Relaxed surfaces of Co7Ti4Si4 (P-43m)

Miller indices refer to the conventional cell with roughly a = 5.7 Å. A slab's termination, or an adsorbate's site, needn't be the most stable one. Unless it was free, the lattice is the bulk crystal's, which may come from another functional.

A (110) slab (21 Co, 12 Si and 12 Ti atoms, net moment 12.2 μB), relaxed in r2SCAN with the first 15 atoms held:
45
Lattice="5.6573 0 0 0 8.0006 0 0 0 24.847" pbc="T T F"
Co 2.829 0 11.35
Ti 4.346 1.854 11.35
Si 1.449 2.049 11.35
Co 0 4 11.35
Co 2.829 4 11.35
Si 1.449 5.952 11.35
Ti 4.346 6.147 11.35
Ti 1.311 0 13.204
Si 4.208 4 13.302
Si 4.208 0 13.399
Co 0 2 13.35
Co 2.829 2 13.35
Co 0 6 13.35
Co 2.829 6 13.35
Ti 1.311 4 13.497
Ti 4.257 2.081 7.294
Ti 4.257 5.919 7.294
Si 1.496 1.932 7.393
Si 1.496 6.068 7.393
Co 0.101 0 7.462
Co 2.786 0 7.539
Co 2.742 4 7.506
Ti 1.287 4 9.207
Si 4.221 0 9.306
Co 5.594 2.011 9.297
Si 4.195 4 9.346
Co 5.594 5.99 9.297
Co 2.849 1.997 9.358
Co 2.849 6.004 9.358
Ti 1.291 0 9.53
Co 2.807 0 15.342
Ti 4.342 2.137 15.339
Ti 4.342 5.863 15.339
Co 0.034 0 15.37
Si 1.437 1.967 15.391
Co 2.77 4 15.391
Si 1.437 6.034 15.391
Si 4.234 0 17.311
Co 2.908 1.988 17.254
Co 5.57 1.98 17.279
Ti 1.323 4 17.292
Co 2.908 6.012 17.254
Co 5.57 6.021 17.279
Si 4.233 4 17.371
Ti 1.418 0 17.469

A (111) slab (28 Co, 16 Si and 16 Ti atoms, net moment 18.5 μB), relaxed in r2SCAN with the first 23 atoms held:
60
Lattice="8.0006 0 0 4.0003 6.9288 0 0 0 27.0081" pbc="T T F"
Si 0 0 11.373
Si 6.049 3.493 11.453
Si 9.952 3.493 11.453
Si 8.001 6.872 11.453
Co 2 1.155 12.249
Co 6 1.155 12.249
Co 4 4.619 12.249
Co 8.001 4.619 12.249
Ti 4 2.31 12.887
Ti 8.001 2.141 13.126
Ti 5.854 5.858 13.126
Ti 10.147 5.858 13.126
Co 4 0 13.882
Co 2 3.464 13.882
Co 6 3.464 13.882
Si 8.001 4.619 14.639
Si 2.049 1.183 14.719
Si 5.952 1.183 14.719
Si 4 4.563 14.719
Co 4 2.31 15.516
Co 8.001 2.31 15.516
Co 6 5.774 15.516
Co 10.001 5.774 15.516
Co 2.007 1.159 7.539
Co 5.994 1.159 7.539
Co 4 4.611 7.539
Si 4 2.31 8.138
Si 8.001 2.222 8.287
Si 5.925 5.818 8.287
Si 10.076 5.818 8.287
Co 6.01 3.47 8.864
Co 9.991 3.47 8.864
Co 8.001 6.918 8.864
Co 0 0 9.029
Ti 8.001 4.619 9.597
Ti 2.169 1.252 9.845
Ti 5.832 1.252 9.845
Ti 4 4.424 9.845
Co 8.001 2.315 10.645
Co 6.005 5.771 10.645
Co 9.996 5.771 10.645
Ti 0 0 16.137
Ti 6.14 3.545 16.389
Ti 9.861 3.545 16.389
Ti 8.001 6.768 16.389
Co 2.011 1.161 17.179
Co 5.99 1.161 17.179
Co 4 4.607 17.179
Si 4 2.31 18.049
Si 8.001 2.289 18.042
Si 5.982 5.784 18.042
Si 10.019 5.784 18.042
Co 0 0 18.612
Co 4 0.034 18.713
Co 2.03 3.447 18.713
Co 5.971 3.447 18.713
Ti 8.001 4.619 19.344
Ti 2 1.155 19.564
Ti 6.001 1.155 19.564
Ti 4 4.62 19.564

A (211) slab (35 Co, 20 Si and 20 Ti atoms, net moment 19.7 μB), relaxed in r2SCAN with the first 30 atoms held:
75
Lattice="8.0006 0 0 0 9.7987 0 0 0 25.0931" pbc="T T F"
Ti 4 5.776 10.646
Si 0 0.757 10.814
Si 4 0.837 10.758
Co 4 3.266 10.814
Ti 0 5.537 10.814
Co 0 8.166 10.814
Co 4 8.166 10.814
Co 2 1.633 11.969
Co 6 1.633 11.969
Si 2.049 4.103 11.997
Si 5.952 4.103 11.997
Co 2 6.532 11.969
Co 6 6.532 11.969
Ti 2.146 9.042 12.054
Ti 5.854 9.042 12.054
Ti 0 2.509 12.955
Co 0 0 13.124
Ti 4 2.271 13.124
Co 0 4.899 13.124
Co 4 4.899 13.124
Si 4 7.289 13.124
Si 0 7.369 13.067
Si 1.951 0.837 14.307
Si 6.049 0.837 14.307
Co 2 3.266 14.279
Co 6 3.266 14.279
Co 2 8.166 14.279
Co 6 8.166 14.279
Ti 1.854 5.776 14.363
Ti 6.147 5.776 14.363
Co 1.912 8.239 7.445
Co 6.088 8.239 7.445
Si 2.08 0.784 7.479
Si 5.92 0.784 7.479
Co 2.039 3.15 7.539
Co 5.961 3.15 7.539
Ti 2.195 5.777 7.467
Ti 5.806 5.777 7.467
Co 0 1.669 8.327
Si 0 4.132 8.288
Co 0 6.493 8.446
Ti 4 8.787 8.358
Ti 0 9.034 8.423
Si 4 3.965 8.534
Co 4 1.603 8.583
Co 2.007 4.936 9.595
Co 5.994 4.936 9.595
Co 2.028 0.004 9.706
Co 5.973 0.004 9.706
Si 1.959 7.38 9.675
Si 6.042 7.38 9.675
Ti 1.81 2.514 9.754
Ti 6.19 2.514 9.754
Ti 4 9.039 15.217
Co 0 1.656 15.359
Co 4 1.662 15.395
Si 0 4.031 15.403
Si 4 4.071 15.417
Co 4 6.482 15.442
Ti 0 8.797 15.444
Co 2.004 0.033 16.599
Co 5.997 0.033 16.599
Co 2.026 4.935 16.556
Co 5.974 4.935 16.556
Si 2.022 7.383 16.661
Si 5.979 7.383 16.661
Ti 2.118 2.506 16.794
Ti 5.883 2.506 16.794
Co 4 8.227 17.394
Co 0 3.239 17.542
Ti 0 5.835 17.457
Si 4 0.714 17.559
Si 0 0.917 17.565
Co 0 8.31 17.586
Ti 4 5.661 17.678

A (210) slab (35 Co, 20 Si and 20 Ti atoms, net moment 25.9 μB), relaxed in r2SCAN with the first 26 atoms held:
75
Lattice="5.6573 0 0 0 12.6501 0 0 0 27.5351" pbc="T T F"
Co 0 0 11.916
Co 2.829 0 11.916
Co 0 6.325 11.916
Co 2.829 6.325 11.916
Ti 1.311 1.944 12.41
Si 1.449 8.176 12.533
Si 4.208 1.882 12.595
Ti 4.346 8.361 12.595
Co 0 3.795 13.181
Co 2.829 3.795 13.181
Co 2.829 10.12 13.181
Si 4.208 5.708 13.767
Ti 4.346 11.879 13.768
Si 1.449 12.064 13.829
Ti 1.311 5.646 13.952
Co 0 1.265 14.446
Co 2.829 1.265 14.446
Co 0 7.59 14.446
Co 2.829 7.59 14.446
Ti 1.311 9.534 14.94
Si 1.449 3.116 15.063
Ti 4.346 3.301 15.125
Si 4.208 9.472 15.125
Co 2.829 5.06 15.711
Co 0 11.385 15.711
Co 2.829 11.385 15.711
Ti 1.474 11.881 7.512
Si 4.242 12.041 7.633
Co 0.008 1.163 8.171
Co 2.848 1.208 8.192
Co 2.801 7.579 8.292
Ti 4.219 9.446 8.618
Si 4.24 3.127 8.73
Ti 1.3 3.133 8.814
Si 1.478 9.47 8.815
Co 5.545 5.026 9.419
Co 2.895 5.064 9.373
Co 0.041 11.344 9.388
Co 2.819 11.388 9.462
Ti 1.344 6.963 9.9
Si 1.431 0.615 10.007
Si 4.217 6.949 10.044
Ti 4.354 0.763 10.081
Co 2.775 2.542 10.6
Co 5.617 8.86 10.576
Co 2.868 8.866 10.654
Ti 4.337 4.302 11.228
Si 1.444 4.476 11.242
Si 4.226 10.767 11.275
Ti 1.308 10.697 11.438
Si 4.183 0.643 16.332
Ti 4.351 6.833 16.296
Si 1.445 7.008 16.351
Ti 1.294 0.585 16.496
Co 2.843 2.529 16.976
Co 5.585 2.506 17.022
Co 0.034 8.839 16.992
Co 2.829 8.838 16.956
Ti 1.279 4.494 17.423
Si 4.211 4.414 17.619
Si 1.455 10.693 17.62
Ti 4.326 10.888 17.663
Co 2.74 0.041 18.209
Co 2.86 6.337 18.227
Co 5.592 6.364 18.312
Si 4.239 8.307 18.829
Ti 4.249 1.752 18.911
Si 1.479 1.984 18.86
Ti 1.437 8.231 19.063
Co 2.804 3.857 19.326
Co 0.011 3.813 19.39
Co 0.021 10.074 19.398
Co 2.913 10.199 19.378
Si 1.42 5.591 20.003
Ti 4.213 5.748 20.132
